Relaxed structures from a DFT study of these cases:
- (diisopropylamino)silane adsorbed on bare W(110)
- the reaction SiH3(NiPr2) → SiH2(NiPr2)* + H* (SiH3(NiPr2) = (diisopropylamino)silane) on bare W(110)
- the reaction SiH3(NiPr2) → SiH3* + NiPr2* (SiH3(NiPr2) = (diisopropylamino)silane) on bare W(110)

They can include metastable forms and reference structures, such as a clean host or a free molecule. Learned potentials proposed many of the starting structures, and made any amorphous part.

A slab (C6H17NSiW64), relaxed in r2SCAN+rVV10 with the first 32 atoms held:
89
Lattice="10.9511 0 0 -3.6504 10.3248 0 0 0 27.5" pbc="T T F"
W 0.913 1.291 6
W 3.65 1.291 6
W 6.388 1.291 6
W 9.126 1.291 6
W 0 3.872 6
W 2.738 3.872 6
W 5.476 3.872 6
W 8.213 3.872 6
W -0.913 6.453 6
W 1.825 6.453 6
W 4.563 6.453 6
W 7.301 6.453 6
W -1.825 9.034 6
W 0.913 9.034 6
W 3.65 9.034 6
W 6.388 9.034 6
W 0 0 8.235
W 2.738 0 8.235
W 5.476 0 8.235
W 8.213 0 8.235
W -0.913 2.581 8.235
W 1.825 2.581 8.235
W 4.563 2.581 8.235
W 7.301 2.581 8.235
W -1.825 5.162 8.235
W 0.913 5.162 8.235
W 3.65 5.162 8.235
W 6.388 5.162 8.235
W -2.738 7.744 8.235
W 0 7.744 8.235
W 2.738 7.744 8.235
W 5.476 7.744 8.235
W 0.905 1.27 10.458
W 3.645 1.294 10.485
W 6.381 1.295 10.482
W 9.117 1.292 10.483
W 0 3.86 10.476
W 2.73 3.877 10.463
W 5.469 3.875 10.486
W 8.212 3.873 10.473
W -0.9 6.445 10.484
W 1.837 6.456 10.481
W 4.581 6.467 10.457
W 7.308 6.45 10.475
W -1.82 9.028 10.477
W 0.911 9.035 10.474
W 3.645 9.041 10.485
W 6.39 9.034 10.486
W 8.21 0.002 12.649
W 10.014 2.577 12.624
W 6.415 5.157 12.643
W -2.734 7.739 12.641
W 5.482 7.747 12.628
W 2.729 7.766 12.631
W -0.898 10.306 12.642
W 7.298 10.319 12.63
W 5.47 0.017 12.651
W 1.816 2.549 12.67
W 4.576 2.581 12.671
W 7.287 2.582 12.65
W 0.857 5.193 12.717
W 3.685 5.185 12.68
W 9.116 5.158 12.654
W -0.001 7.753 12.653
H 3.414 5.564 14.415
H 1.604 2.623 14.46
H 0.993 5.101 14.538
Si 2.451 4.102 14.555
H 0.059 3.174 16.019
H 4.5 5.073 15.993
H 1.848 1.272 16.087
N 2.779 3.947 16.218
C 3.917 4.669 16.826
H 5.215 2.939 16.943
C 0.445 3.502 16.988
C 2.176 1.666 17.051
C 1.926 3.171 17.147
H 0.272 4.576 17.073
H 2.847 6.534 17.067
H 3.234 1.434 17.166
C 4.849 3.736 17.593
C 3.445 5.848 17.671
H 1.618 1.142 17.832
H -0.136 2.991 17.758
H 5.708 4.3 17.96
H 4.299 6.398 18.072
H 2.217 3.491 18.152
H 4.358 3.283 18.457
H 2.836 5.52 18.517

A slab (C6H17NSiW64), relaxed in r2SCAN+rVV10 with the first 32 atoms held:
89
Lattice="10.9511 0 0 -3.6504 10.3248 0 0 0 27.5" pbc="T T F"
W 0.913 1.291 6
W 3.65 1.291 6
W 6.388 1.291 6
W 9.126 1.291 6
W 0 3.872 6
W 2.738 3.872 6
W 5.476 3.872 6
W 8.213 3.872 6
W -0.913 6.453 6
W 1.825 6.453 6
W 4.563 6.453 6
W 7.301 6.453 6
W -1.825 9.034 6
W 0.913 9.034 6
W 3.65 9.034 6
W 6.388 9.034 6
W 0 0 8.235
W 2.738 0 8.235
W 5.476 0 8.235
W 8.213 0 8.235
W -0.913 2.581 8.235
W 1.825 2.581 8.235
W 4.563 2.581 8.235
W 7.301 2.581 8.235
W -1.825 5.162 8.235
W 0.913 5.162 8.235
W 3.65 5.162 8.235
W 6.388 5.162 8.235
W -2.738 7.744 8.235
W 0 7.744 8.235
W 2.738 7.744 8.235
W 5.476 7.744 8.235
W 0.91 1.293 10.473
W 3.651 1.275 10.473
W 6.378 1.299 10.462
W 9.119 1.294 10.485
W 0.007 3.869 10.477
W 2.75 3.863 10.486
W 5.49 3.876 10.477
W 8.23 3.885 10.458
W 1.831 6.448 10.478
W -0.912 6.453 10.487
W 4.559 6.455 10.474
W 7.296 6.46 10.484
W -1.833 9.036 10.483
W 0.905 9.015 10.459
W 3.644 9.039 10.486
W 6.383 9.037 10.478
W 2.715 -0.001 12.622
W 10.937 0.001 12.647
W -0.887 2.577 12.644
W -1.823 5.166 12.63
W 0.915 5.16 12.641
W 6.379 5.183 12.624
W -0.003 7.743 12.63
W 2.751 7.725 12.647
W 8.211 7.745 12.649
W 5.47 7.758 12.649
W 1.809 2.581 12.655
W 4.511 2.611 12.72
W 7.33 2.593 12.684
W 3.644 5.176 12.654
W 1.821 10.297 12.685
W 4.583 10.314 12.656
H 4.519 2.625 14.523
H 7.283 2.72 14.483
H 1.786 10.244 14.474
Si 6.009 1.582 14.563
H 8.836 1.655 15.821
H 4.2 0.588 16.109
H 7.552 3.905 16.209
N 6.06 1.486 16.259
H 8.409 0.256 16.813
C 8.483 1.345 16.808
H 2.129 9.174 16.842
C 4.909 0.829 16.912
C 7.135 1.98 17.139
C 7.217 3.506 17.169
H 3.864 2.674 17.352
H 6.243 3.942 17.396
H 9.235 1.648 17.54
C 1.66 9.838 17.571
C 4.184 1.769 17.87
H 7.93 3.832 17.929
H 0.783 9.336 17.983
H 6.863 1.65 18.145
H 3.302 1.274 18.28
H 2.365 10.001 18.389
H 4.82 2.058 18.71

A slab (C6H17NSiW64), relaxed in r2SCAN+rVV10 with the first 32 atoms held:
89
Lattice="10.9511 0 0 -3.6504 10.3248 0 0 0 27.5" pbc="T T F"
W 0.913 1.291 6
W 3.65 1.291 6
W 6.388 1.291 6
W 9.126 1.291 6
W 0 3.872 6
W 2.738 3.872 6
W 5.476 3.872 6
W 8.213 3.872 6
W -0.913 6.453 6
W 1.825 6.453 6
W 4.563 6.453 6
W 7.301 6.453 6
W -1.825 9.034 6
W 0.913 9.034 6
W 3.65 9.034 6
W 6.388 9.034 6
W 0 0 8.235
W 2.738 0 8.235
W 5.476 0 8.235
W 8.213 0 8.235
W -0.913 2.581 8.235
W 1.825 2.581 8.235
W 4.563 2.581 8.235
W 7.301 2.581 8.235
W -1.825 5.162 8.235
W 0.913 5.162 8.235
W 3.65 5.162 8.235
W 6.388 5.162 8.235
W -2.738 7.744 8.235
W 0 7.744 8.235
W 2.738 7.744 8.235
W 5.476 7.744 8.235
W 0.901 1.279 10.455
W 3.648 1.294 10.489
W 6.373 1.299 10.487
W 9.122 1.292 10.472
W 0.007 3.868 10.483
W 2.751 3.863 10.466
W 5.467 3.876 10.486
W 8.216 3.87 10.47
W 1.83 6.448 10.481
W -0.909 6.451 10.478
W 4.569 6.469 10.456
W 7.306 6.451 10.481
W -1.823 9.028 10.478
W 0.915 9.034 10.473
W 3.642 9.042 10.477
W 6.387 9.034 10.483
W 8.222 -0.001 12.627
W 10.946 -0.001 12.626
W 7.33 2.587 12.636
W 10.032 2.591 12.638
W -1.814 5.167 12.648
W 0.886 5.178 12.649
W 6.41 5.172 12.615
W -0.005 7.725 12.64
W 2.723 7.748 12.635
W 5.474 7.745 12.629
W 8.211 7.739 12.647
W -0.924 10.296 12.61
W 1.816 2.577 12.684
W 4.613 2.558 12.747
W 3.643 5.186 12.687
W 1.825 10.307 12.682
H 1.818 2.456 14.477
H 3.749 5.234 14.497
Si 2.974 3.705 14.648
H 1.084 10.152 14.746
H 7.254 2.463 15.039
H 5.7 4.458 14.96
N 4.501 2.76 15.138
H 6.263 0.653 15.292
H 2.528 0.569 15.363
C 5.253 0.371 15.575
C 5.56 3.679 15.722
C 6.91 3.017 15.929
H 2.313 4.129 15.915
C 4.377 1.536 16.022
H 7.657 3.786 16.126
C 2.966 1.019 16.261
H 1.67 9.94 16.363
H 2.285 1.794 16.616
H 6.914 2.31 16.763
H 4.234 5.01 16.829
H 3.016 0.238 17.022
H 4.75 1.853 17.001
C 5.114 4.388 16.998
H 5.921 5.04 17.337
H 4.889 3.692 17.809

A slab (C6H17NSiW64), relaxed in r2SCAN+rVV10 with the first 32 atoms held:
89
Lattice="10.9511 0 0 -3.6504 10.3248 0 0 0 27.5" pbc="T T F"
W 0.913 1.291 6
W 3.65 1.291 6
W 6.388 1.291 6
W 9.126 1.291 6
W 0 3.872 6
W 2.738 3.872 6
W 5.476 3.872 6
W 8.213 3.872 6
W -0.913 6.453 6
W 1.825 6.453 6
W 4.563 6.453 6
W 7.301 6.453 6
W -1.825 9.034 6
W 0.913 9.034 6
W 3.65 9.034 6
W 6.388 9.034 6
W 0 0 8.235
W 2.738 0 8.235
W 5.476 0 8.235
W 8.213 0 8.235
W -0.913 2.581 8.235
W 1.825 2.581 8.235
W 4.563 2.581 8.235
W 7.301 2.581 8.235
W -1.825 5.162 8.235
W 0.913 5.162 8.235
W 3.65 5.162 8.235
W 6.388 5.162 8.235
W -2.738 7.744 8.235
W 0 7.744 8.235
W 2.738 7.744 8.235
W 5.476 7.744 8.235
W 0.902 1.278 10.461
W 3.644 1.298 10.49
W 6.375 1.3 10.487
W 9.121 1.293 10.474
W 0.008 3.867 10.484
W 2.746 3.864 10.465
W 5.468 3.874 10.49
W 8.215 3.869 10.472
W -0.909 6.449 10.478
W 1.83 6.448 10.478
W 4.571 6.471 10.455
W 7.306 6.451 10.481
W -1.822 9.028 10.479
W 0.915 9.034 10.469
W 3.644 9.041 10.475
W 6.387 9.035 10.484
W 10.945 0.001 12.631
W 10.03 2.588 12.638
W -1.818 5.164 12.646
W 6.411 5.171 12.618
W -0.002 7.721 12.632
W 5.476 7.746 12.626
W 8.213 7.738 12.646
W 2.72 7.755 12.638
W -0.915 10.306 12.619
W 1.832 10.307 12.645
W 4.566 10.323 12.635
W 1.813 2.577 12.697
W 4.605 2.559 12.74
W 7.32 2.584 12.651
W 0.886 5.172 12.652
W 3.647 5.193 12.674
H 1.929 2.388 14.492
H 3.749 5.28 14.48
Si 2.94 3.774 14.649
H 3.291 0.141 14.978
H 5.105 0.17 14.99
H 6.996 2.254 14.984
H 5.667 4.467 14.984
N 4.409 2.83 15.229
C 4.19 0.32 15.588
C 5.536 3.688 15.747
C 6.853 2.934 15.845
H 2.211 4.27 15.849
H 7.685 3.637 15.873
C 4.169 1.699 16.211
H 0.543 9.869 16.358
H 2.002 1.722 16.508
H 6.921 2.297 16.732
H 5.023 1.727 16.889
H 4.304 4.996 16.975
C 2.921 1.847 17.083
C 5.214 4.399 17.057
H 6.037 5.071 17.307
H 2.885 2.812 17.585
H 2.938 1.067 17.847
H 5.097 3.697 17.886

A slab (C6H17NSiW64), relaxed in r2SCAN+rVV10 with the first 32 atoms held:
89
Lattice="10.9511 0 0 -3.6504 10.3248 0 0 0 27.5" pbc="T T F"
W 0.913 1.291 6
W 3.65 1.291 6
W 6.388 1.291 6
W 9.126 1.291 6
W 0 3.872 6
W 2.738 3.872 6
W 5.476 3.872 6
W 8.213 3.872 6
W -0.913 6.453 6
W 1.825 6.453 6
W 4.563 6.453 6
W 7.301 6.453 6
W -1.825 9.034 6
W 0.913 9.034 6
W 3.65 9.034 6
W 6.388 9.034 6
W 0 0 8.235
W 2.738 0 8.235
W 5.476 0 8.235
W 8.213 0 8.235
W -0.913 2.581 8.235
W 1.825 2.581 8.235
W 4.563 2.581 8.235
W 7.301 2.581 8.235
W -1.825 5.162 8.235
W 0.913 5.162 8.235
W 3.65 5.162 8.235
W 6.388 5.162 8.235
W -2.738 7.744 8.235
W 0 7.744 8.235
W 2.738 7.744 8.235
W 5.476 7.744 8.235
W 0.913 1.292 10.478
W 3.65 1.291 10.48
W 6.389 1.291 10.48
W 9.127 1.29 10.477
W -0.002 3.873 10.476
W 2.738 3.87 10.476
W 5.474 3.873 10.475
W 8.213 3.872 10.473
W -0.913 6.454 10.476
W 1.826 6.452 10.478
W 4.563 6.453 10.478
W 7.303 6.451 10.48
W -1.826 9.034 10.478
W 0.913 9.034 10.481
W 3.651 9.035 10.482
W 6.388 9.035 10.478
W 1.827 2.581 12.643
W 4.561 2.58 12.64
W 7.292 2.574 12.628
W 10.033 2.573 12.634
W 0.923 5.172 12.625
W 3.652 5.166 12.641
W 6.379 5.161 12.633
W 2.742 7.747 12.645
W 5.476 7.744 12.645
W -2.738 7.751 12.639
W 0.004 7.751 12.638
W -0.912 10.324 12.641
W 1.824 10.323 12.649
W 4.562 10.319 12.646
W 7.299 10.321 12.64
W -1.822 5.16 12.663
H -1.757 5.055 14.846
H -1.016 2.997 15.201
H 1.371 3.721 15.479
H 6.815 4.858 15.526
H 1.143 1.965 15.586
H 7.995 6.981 15.629
H 7.658 3.315 15.689
C 8.916 5.08 15.965
C 0.929 2.919 16.079
C 7.596 4.33 16.086
C -0.579 3.096 16.22
H -1.288 7.111 16.195
C -2.217 6.547 16.308
H 10.014 1.012 16.658
N -0.941 4.454 16.669
C 9.784 1.989 17.089
H 1.429 2.9 17.05
H 7.294 4.28 17.136
H 8.703 2.076 17.183
H 1.171 6.051 17.271
H 8.363 6.668 17.327
Si 0.048 5.262 17.846
H 10.219 2.032 18.091
H 0.623 4.22 18.73
H -0.774 6.167 18.679

A slab (C6H17NSiW64), relaxed in r2SCAN+rVV10 with the first 32 atoms held:
89
Lattice="10.9511 0 0 -3.6504 10.3248 0 0 0 27.5" pbc="T T F"
W 0.913 1.291 6
W 3.65 1.291 6
W 6.388 1.291 6
W 9.126 1.291 6
W 0 3.872 6
W 2.738 3.872 6
W 5.476 3.872 6
W 8.213 3.872 6
W -0.913 6.453 6
W 1.825 6.453 6
W 4.563 6.453 6
W 7.301 6.453 6
W -1.825 9.034 6
W 0.913 9.034 6
W 3.65 9.034 6
W 6.388 9.034 6
W 0 0 8.235
W 2.738 0 8.235
W 5.476 0 8.235
W 8.213 0 8.235
W -0.913 2.581 8.235
W 1.825 2.581 8.235
W 4.563 2.581 8.235
W 7.301 2.581 8.235
W -1.825 5.162 8.235
W 0.913 5.162 8.235
W 3.65 5.162 8.235
W 6.388 5.162 8.235
W -2.738 7.744 8.235
W 0 7.744 8.235
W 2.738 7.744 8.235
W 5.476 7.744 8.235
W 0.913 1.29 10.475
W 3.653 1.288 10.481
W 6.388 1.29 10.476
W 9.128 1.289 10.478
W 0.001 3.87 10.478
W 2.738 3.871 10.475
W 5.473 3.873 10.478
W 8.214 3.873 10.481
W -0.912 6.454 10.479
W 1.825 6.454 10.478
W 4.563 6.454 10.475
W 7.299 6.454 10.479
W -1.824 9.035 10.479
W 0.91 9.032 10.479
W 3.648 9.036 10.479
W 6.388 9.035 10.475
W 2.73 0.006 12.638
W 8.227 0.004 12.636
W -0.908 2.581 12.643
W 1.827 2.582 12.642
W 4.563 2.596 12.635
W 7.308 2.59 12.629
W 0.914 5.151 12.632
W 3.649 5.166 12.645
W 6.386 5.165 12.643
W 9.123 5.157 12.64
W 2.748 7.736 12.628
W 5.474 7.744 12.644
W 8.202 7.739 12.634
W -3.648 10.323 12.641
W 5.481 0.005 12.667
W -0.008 7.737 12.655
H 5.621 0.054 14.791
H -0.293 8.007 14.994
H 0.465 6.472 15.523
H 6.055 2.325 15.573
H 2.133 8.187 15.558
H 7.782 0.653 15.69
H 4.344 1.961 15.773
C 0.172 7.471 15.848
H 2.243 0.096 15.921
C 5.686 0.246 15.934
C 5.348 1.71 16.133
H 3.808 9.29 16.082
C 3.496 10.314 16.285
C 1.382 8.238 16.362
H -0.619 7.36 16.593
N 1.109 9.676 16.576
Si -0.477 10.189 17.072
H 5.42 1.98 17.189
H 7.313 0.207 17.344
H 2.209 6.53 17.401
C 1.953 7.572 17.608
H 3.245 1.108 17.868
H -1.039 9.122 17.93
H 2.848 8.089 17.955
H 1.216 7.59 18.415

A slab (C6H17NSiW64), relaxed in r2SCAN+rVV10 with the first 32 atoms held:
89
Lattice="10.9511 0 0 -3.6504 10.3248 0 0 0 27.5" pbc="T T F"
W 0.913 1.291 6
W 3.65 1.291 6
W 6.388 1.291 6
W 9.126 1.291 6
W 0 3.872 6
W 2.738 3.872 6
W 5.476 3.872 6
W 8.213 3.872 6
W -0.913 6.453 6
W 1.825 6.453 6
W 4.563 6.453 6
W 7.301 6.453 6
W -1.825 9.034 6
W 0.913 9.034 6
W 3.65 9.034 6
W 6.388 9.034 6
W 0 0 8.235
W 2.738 0 8.235
W 5.476 0 8.235
W 8.213 0 8.235
W -0.913 2.581 8.235
W 1.825 2.581 8.235
W 4.563 2.581 8.235
W 7.301 2.581 8.235
W -1.825 5.162 8.235
W 0.913 5.162 8.235
W 3.65 5.162 8.235
W 6.388 5.162 8.235
W -2.738 7.744 8.235
W 0 7.744 8.235
W 2.738 7.744 8.235
W 5.476 7.744 8.235
W 0.905 1.277 10.46
W 3.64 1.294 10.491
W 6.371 1.307 10.494
W 9.108 1.3 10.487
W 0.005 3.859 10.476
W 2.746 3.86 10.477
W 5.471 3.861 10.509
W 8.219 3.873 10.464
W -0.902 6.45 10.478
W 1.835 6.452 10.477
W 4.576 6.459 10.451
W 7.307 6.458 10.466
W -1.825 9.029 10.48
W 0.906 9.032 10.463
W 3.647 9.042 10.468
W 6.385 9.039 10.481
W 10.004 2.594 12.62
W -1.813 5.158 12.622
W 6.406 5.197 12.61
W -2.731 7.747 12.635
W -0.002 7.735 12.642
W 2.724 7.736 12.601
W 5.468 7.751 12.621
W -0.909 10.322 12.635
W 1.797 10.312 12.62
W 4.568 10.304 12.634
W 7.3 10.321 12.629
W 1.841 2.543 12.705
W 7.275 2.557 12.737
W 0.879 5.177 12.674
W 3.675 5.194 12.703
W 4.632 2.613 12.818
H 1.857 2.456 14.517
Si 2.342 4.138 14.537
H 3.673 5.281 14.507
N 6.084 2.693 14.627
H 6.292 4.816 14.644
H 2.261 9.967 14.679
H 7.593 0.359 14.924
H 8.552 3.611 15.179
C 6.569 0.277 15.325
H 3.952 0.914 15.396
C 6.405 3.969 15.368
C 5.975 1.621 15.683
C 7.839 4.014 15.901
H 2.297 4.167 16.018
H 8.115 5.051 16.103
C 4.547 1.392 16.179
H 4.433 4.407 16.219
H 2.986 9.975 16.221
H 6.57 1.973 16.531
H 4.049 2.316 16.461
C 5.478 4.389 16.508
H 7.936 3.46 16.838
H 5.758 5.4 16.811
H 4.56 0.731 17.049
H 5.596 3.741 17.378
